Relaxed structures from a DFT study of Al(CH2CHCH2)(C2H5) adsorbed on Al/Co-terminated CoAl(110)

They can include metastable forms and reference structures, such as a clean host or a free molecule. Learned potentials proposed many of the starting structures, and made any amorphous part.

A slab (Al33C5Co32H10), relaxed in rev-vdW-DF2 with the first 32 atoms held:
80
Lattice="9.8332 0 0 -3.2777 9.2708 0 0 0 25" pbc="T T F"
Al 0 0 6
Co 2.458 0 6
Al 4.917 0 6
Co 7.375 0 6
Co -0.819 2.318 6
Al 1.639 2.318 6
Co 4.097 2.318 6
Al 6.555 2.318 6
Al -1.639 4.635 6
Co 0.819 4.635 6
Al 3.278 4.635 6
Co 5.736 4.635 6
Co -2.458 6.953 6
Al 0 6.953 6
Co 2.458 6.953 6
Al 4.917 6.953 6
Co 0.819 1.159 8.007
Al 3.278 1.159 8.007
Co 5.736 1.159 8.007
Al 8.194 1.159 8.007
Al 0 3.477 8.007
Co 2.458 3.477 8.007
Al 4.917 3.477 8.007
Co 7.375 3.477 8.007
Co -0.819 5.794 8.007
Al 1.639 5.794 8.007
Co 4.097 5.794 8.007
Al 6.555 5.794 8.007
Al -1.639 8.112 8.007
Co 0.819 8.112 8.007
Al 3.278 8.112 8.007
Co 5.736 8.112 8.007
Co 7.363 0.002 9.988
Al 9.821 0.011 10.023
Co -0.824 2.328 9.992
Al 1.636 2.314 10.003
Co 4.091 2.308 9.999
Al 6.548 2.322 10.007
Al -1.636 4.643 10.046
Co 0.809 4.633 10.004
Al 3.293 4.623 10.018
Co 5.746 4.638 9.992
Al 0.011 6.946 10.015
Co -2.447 6.955 10.015
Co 2.46 6.962 10.001
Al 4.92 6.953 9.986
Co -0.809 9.252 10.02
Al 1.631 9.264 10.053
Co 5.734 1.197 11.946
Co 2.433 3.431 11.94
Co 7.346 3.466 11.945
Co 4.148 5.838 11.92
Co 5.699 8.099 11.95
Co 0.806 1.186 11.966
Al 1.744 5.733 12.018
Co -0.75 5.847 12.041
Al 3.267 1.144 12.131
Al 8.181 1.164 12.082
Al 4.89 3.501 12.13
Al 6.573 5.803 12.126
Co 0.774 8.024 12.089
Al -1.671 8.148 12.073
Al 3.265 8.13 12.126
Al -0.021 3.475 12.154
H -0.575 6.062 13.734
C -0.353 7.222 13.702
C 1.048 7.475 14.01
Al -3.154 9.089 13.962
H 1.666 6.6 14.272
C -1.441 7.965 14.47
H 1.269 8.317 14.677
H -1.965 7.234 15.115
H -0.958 8.716 15.121
H 7.045 0.436 15.214
H 7.878 1.993 15.172
C 9.177 0.309 15.718
C 7.827 1.034 15.713
H 0.102 0.921 16.241
H 5.824 8.639 16.295
H 7.469 1.254 16.732

A slab (Al33C5Co32H10), relaxed in rev-vdW-DF2 with the first 32 atoms held:
80
Lattice="9.8332 0 0 -3.2777 9.2708 0 0 0 25" pbc="T T F"
Al 0 0 6
Co 2.458 0 6
Al 4.917 0 6
Co 7.375 0 6
Co -0.819 2.318 6
Al 1.639 2.318 6
Co 4.097 2.318 6
Al 6.555 2.318 6
Al -1.639 4.635 6
Co 0.819 4.635 6
Al 3.278 4.635 6
Co 5.736 4.635 6
Co -2.458 6.953 6
Al 0 6.953 6
Co 2.458 6.953 6
Al 4.917 6.953 6
Co 0.819 1.159 8.007
Al 3.278 1.159 8.007
Co 5.736 1.159 8.007
Al 8.194 1.159 8.007
Al 0 3.477 8.007
Co 2.458 3.477 8.007
Al 4.917 3.477 8.007
Co 7.375 3.477 8.007
Co -0.819 5.794 8.007
Al 1.639 5.794 8.007
Co 4.097 5.794 8.007
Al 6.555 5.794 8.007
Al -1.639 8.112 8.007
Co 0.819 8.112 8.007
Al 3.278 8.112 8.007
Co 5.736 8.112 8.007
Al 0.01 0.013 10.048
Co 2.443 0.015 10.01
Co -0.804 2.307 10.001
Co 4.07 2.326 10.002
Al 6.55 2.32 10
Co 0.841 4.621 10.003
Al 3.277 4.63 10.045
Co 5.731 4.641 9.99
Al 8.187 4.647 10.005
Co 2.464 6.945 10
Al 4.911 6.945 10.006
Al 0.005 6.951 10.007
Co 7.366 6.966 9.991
Al 1.651 9.263 10.009
Co 4.111 9.263 9.99
Al 1.633 2.314 10.076
Co 5.738 1.167 11.918
Co 7.362 3.491 11.928
Co -0.811 5.792 11.92
Co 4.122 5.813 11.946
Co 0.84 8.099 11.939
Al -0.066 3.511 12.038
Co 5.732 8.104 11.954
Al 3.34 1.128 12.059
Al 8.144 1.184 12.053
Co 2.454 3.464 12.129
Al 4.949 3.475 12.064
Al 1.629 5.79 12.112
Al -1.596 8.077 12.066
Co 0.824 1.178 12.236
Al 6.577 5.813 12.16
Al 3.288 8.13 12.161
Al 6.343 9.004 13.941
C 2.386 2.59 14.032
C 2.341 4.021 14.105
C 1.188 1.733 14.24
H 3.335 2.118 14.33
H 1.413 4.475 14.478
H 3.237 4.537 14.464
H 0.357 2.314 14.677
H 1.464 0.946 14.966
H -2.35 6.861 15.866
C 6.188 8.638 15.872
H 5.249 8.074 16.011
H -1.498 8.352 16.291
H 9.354 0.304 16.444
C -2.455 7.817 16.403
H -2.567 7.581 17.474

A slab (Al33C5Co32H10), relaxed in rev-vdW-DF2 with the first 32 atoms held:
80
Lattice="9.8332 0 0 -3.2777 9.2708 0 0 0 25" pbc="T T F"
Al 0 0 6
Co 2.458 0 6
Al 4.917 0 6
Co 7.375 0 6
Co -0.819 2.318 6
Al 1.639 2.318 6
Co 4.097 2.318 6
Al 6.555 2.318 6
Al -1.639 4.635 6
Co 0.819 4.635 6
Al 3.278 4.635 6
Co 5.736 4.635 6
Co -2.458 6.953 6
Al 0 6.953 6
Co 2.458 6.953 6
Al 4.917 6.953 6
Co 0.819 1.159 8.007
Al 3.278 1.159 8.007
Co 5.736 1.159 8.007
Al 8.194 1.159 8.007
Al 0 3.477 8.007
Co 2.458 3.477 8.007
Al 4.917 3.477 8.007
Co 7.375 3.477 8.007
Co -0.819 5.794 8.007
Al 1.639 5.794 8.007
Co 4.097 5.794 8.007
Al 6.555 5.794 8.007
Al -1.639 8.112 8.007
Co 0.819 8.112 8.007
Al 3.278 8.112 8.007
Co 5.736 8.112 8.007
Co 2.449 0.003 10
Al 4.905 0.007 10.009
Co -0.812 2.315 9.989
Al 1.633 2.311 10.006
Co 4.084 2.328 9.988
Al 6.56 2.313 9.999
Al -1.625 4.632 10.005
Co 0.834 4.632 9.992
Al 3.286 4.649 10.048
Co 5.722 4.647 9.999
Co 2.477 6.943 10.011
Al -0.003 6.957 10.008
Co 7.354 6.968 10.004
Co 4.114 9.248 10.002
Al 6.551 9.267 10.046
Al 4.916 6.946 10.076
Co 0.829 1.189 11.946
Co 5.743 1.162 11.917
Co 7.395 3.469 11.926
Co -0.823 5.802 11.92
Co 0.802 8.125 11.94
Al 4.961 3.437 12.04
Co 2.452 3.471 11.957
Al 6.611 5.743 12.041
Al 8.183 1.188 12.064
Al 1.593 5.819 12.074
Al -1.639 8.102 12.112
Co 5.724 8.1 12.13
Al 3.228 8.159 12.057
Al 3.291 1.175 12.16
Al 0.01 3.503 12.159
Co 4.117 5.799 12.232
Al 3.131 4.325 13.943
C 4.899 7.745 14.027
C 6.267 8.164 14.11
C 4.47 6.337 14.244
H 4.146 8.494 14.32
H 6.994 7.431 14.485
H 6.464 9.178 14.473
H 5.278 5.748 14.712
H 3.616 6.354 14.948
H 4.641 2.152 15.504
C 3.208 3.789 15.841
H 2.339 3.131 16.014
H 5.402 3.662 16.021
C 4.511 3.029 16.158
H 3.087 4.649 16.521
H 4.527 2.666 17.198

A slab (Al33C5Co32H10), relaxed in rev-vdW-DF2 with the first 32 atoms held:
80
Lattice="9.8332 0 0 -3.2777 9.2708 0 0 0 25" pbc="T T F"
Al 0 0 6
Co 2.458 0 6
Al 4.917 0 6
Co 7.375 0 6
Co -0.819 2.318 6
Al 1.639 2.318 6
Co 4.097 2.318 6
Al 6.555 2.318 6
Al -1.639 4.635 6
Co 0.819 4.635 6
Al 3.278 4.635 6
Co 5.736 4.635 6
Co -2.458 6.953 6
Al 0 6.953 6
Co 2.458 6.953 6
Al 4.917 6.953 6
Co 0.819 1.159 8.007
Al 3.278 1.159 8.007
Co 5.736 1.159 8.007
Al 8.194 1.159 8.007
Al 0 3.477 8.007
Co 2.458 3.477 8.007
Al 4.917 3.477 8.007
Co 7.375 3.477 8.007
Co -0.819 5.794 8.007
Al 1.639 5.794 8.007
Co 4.097 5.794 8.007
Al 6.555 5.794 8.007
Al -1.639 8.112 8.007
Co 0.819 8.112 8.007
Al 3.278 8.112 8.007
Co 5.736 8.112 8.007
Co 7.363 0.003 9.989
Al 9.821 0.011 10.022
Al 1.637 2.315 10
Co 4.091 2.309 10
Al 6.548 2.323 10.007
Co 9.009 2.327 9.993
Al -1.636 4.642 10.047
Co 0.808 4.634 10.005
Al 3.292 4.624 10.019
Co 5.745 4.638 9.992
Al 0.011 6.946 10.015
Co -2.446 6.954 10.013
Co 2.46 6.962 10.002
Al 4.92 6.953 9.985
Co -0.808 9.253 10.018
Al 1.632 9.265 10.056
Co 5.736 1.202 11.948
Co 2.43 3.43 11.94
Co 7.341 3.463 11.946
Co 4.149 5.843 11.92
Co 5.7 8.098 11.944
Co 0.809 1.188 11.96
Al 1.744 5.734 12.021
Co -0.752 5.848 12.041
Al 3.268 1.144 12.13
Al 8.18 1.165 12.092
Al 4.887 3.504 12.133
Al 6.573 5.801 12.125
Co 0.772 8.022 12.091
Al -1.672 8.149 12.068
Al 3.264 8.136 12.129
Al -0.025 3.475 12.157
H -0.587 6.069 13.737
C -0.36 7.227 13.706
C 1.042 7.475 14.012
Al -3.137 9.122 13.952
H 1.656 6.597 14.276
C -1.445 7.976 14.474
H 1.268 8.317 14.677
H -1.974 7.249 15.12
H -0.957 8.725 15.124
H 8.41 1.175 15.474
H 4.208 8.068 15.561
C 9.072 0.311 15.656
C 4.989 8.418 16.256
H 0.004 0.66 16.373
H 5.627 7.547 16.479
H 4.49 8.703 17.197

A slab (Al33C5Co32H10), relaxed in rev-vdW-DF2 with the first 32 atoms held:
80
Lattice="9.8332 0 0 -3.2777 9.2708 0 0 0 25" pbc="T T F"
Al 0 0 6
Co 2.458 0 6
Al 4.917 0 6
Co 7.375 0 6
Co -0.819 2.318 6
Al 1.639 2.318 6
Co 4.097 2.318 6
Al 6.555 2.318 6
Al -1.639 4.635 6
Co 0.819 4.635 6
Al 3.278 4.635 6
Co 5.736 4.635 6
Co -2.458 6.953 6
Al 0 6.953 6
Co 2.458 6.953 6
Al 4.917 6.953 6
Co 0.819 1.159 8.007
Al 3.278 1.159 8.007
Co 5.736 1.159 8.007
Al 8.194 1.159 8.007
Al 0 3.477 8.007
Co 2.458 3.477 8.007
Al 4.917 3.477 8.007
Co 7.375 3.477 8.007
Co -0.819 5.794 8.007
Al 1.639 5.794 8.007
Co 4.097 5.794 8.007
Al 6.555 5.794 8.007
Al -1.639 8.112 8.007
Co 0.819 8.112 8.007
Al 3.278 8.112 8.007
Co 5.736 8.112 8.007
Co 2.448 0.015 9.989
Co -0.802 2.313 9.989
Co 4.091 2.32 10.001
Al 6.572 2.308 10.012
Co 0.833 4.636 10.004
Al 3.278 4.63 10.024
Co 5.722 4.644 9.994
Al 8.193 4.636 10.002
Co 2.465 6.939 9.999
Al -0.015 6.967 10.014
Co 7.36 6.957 10.005
Al 1.641 9.266 9.999
Co 4.108 9.258 10.002
Al 6.551 9.263 10.021
Al 1.652 2.34 10.058
Al 4.911 6.945 10.055
Co 5.742 1.116 11.927
Co 7.4 3.494 11.925
Co -0.857 5.784 11.931
Co 0.842 8.139 11.925
Co 0.82 1.156 11.973
Al 5.007 3.4 12.03
Co 4.064 5.7 12.047
Co 5.744 8.125 11.99
Al 3.275 1.158 12.105
Al 8.202 1.191 12.127
Al -0.004 3.472 12.097
Co 2.522 3.567 12.132
Al 1.544 5.843 12.058
Al 6.542 5.78 12.119
Al -1.603 8.129 12.125
Al 3.276 8.092 12.105
C 2.9 4.898 13.679
H 3.923 5.468 13.767
H 5.647 8.184 14.145
C 2.969 3.541 14.19
H 2.131 5.509 14.197
Al 0.943 1.382 14.265
H 3.982 3.159 14.385
C 1.93 2.953 15.081
H 6.904 7.456 15.171
C 6.069 8.174 15.189
H 1.116 3.683 15.265
C -0.037 0.292 15.621
H 5.268 7.747 15.817
H 8.918 0.913 15.888
H 2.356 2.672 16.061
H 0.577 0.235 16.537
